Relaxed structures from a DFT study of the gas-phase reaction MoO2Br2 + SiH(OSiH3)3 → Mo(OSi(OSiH3)3)(OH)Br2; second reactant: a molecular model of a hydride, surface modeled: silica

They can include metastable forms and fragments. Learned potentials proposed many of the starting structures.

A free molecule (2 Br, 10 H, 1 Mo, 5 O and 4 Si atoms, triplet), relaxed in ωB97X-D3(BJ):
22
pbc="F F F"
Mo -1.691 -1.136 -0.552
Br -3.139 -2.091 -2.255
Br -3.373 -0.019 0.772
O -1.05 -2.778 0.05
H -1.401 -3.546 -0.427
O -0.506 -0.115 -1.642
Si 0.593 0.466 -0.583
O 2.075 -0.109 -0.784
Si 2.754 -1.618 -0.835
H 2.857 -2.145 0.548
H 4.1 -1.481 -1.435
H 1.905 -2.514 -1.656
O -0.105 -0.204 0.779
Si -0.208 0.171 2.408
H -0.988 -0.9 3.056
H 1.181 0.215 2.922
H -0.845 1.497 2.558
O 0.635 2.064 -0.471
Si -0.467 3.296 -0.593
H -0.226 4.027 -1.858
H -0.266 4.195 0.567
H -1.836 2.727 -0.573
